Relaxed crystal structures

MnPdF6 (I4/m), relaxed in r2SCAN+U:
{"group": "I4/m", "cell": {"a": 5.4, "c": 7.873}, "sites": [["Pd", "2a", 0, 0, 0], ["Mn", "2b", 0, 0, 0.5], ["F", "4e", 0, 0, 0.2678], ["F", "8h", 0.3347, 0.2044, 0]]}

CsNiMnF6 (Imma), relaxed in r2SCAN+U:
{"group": "Imma", "cell": {"a": 7.167, "b": 7.633, "c": 10.16}, "sites": [["Cs", "4e", 0, 0.25, 0.6203], ["Mn", "4a", 0, 0, 0], ["Ni", "4c", 0.25, 0.25, 0.25], ["F", "4e", 0, 0.25, 0.3252], ["F", "4e", 0, 0.25, 0.9225], ["F", "16j", 0.1877, 0.4426, 0.1207]]}

Rb2MnVF6 (Fm-3m), relaxed in r2SCAN+U:
{"group": "Fm-3m", "cell": {"a": 8.425}, "sites": [["Rb", "8c", 0.25, 0.25, 0.25], ["Mn", "4a", 0, 0, 0], ["V", "4b", 0.5, 0.5, 0.5], ["F", "24e", 0.2514, 0, 0]]}
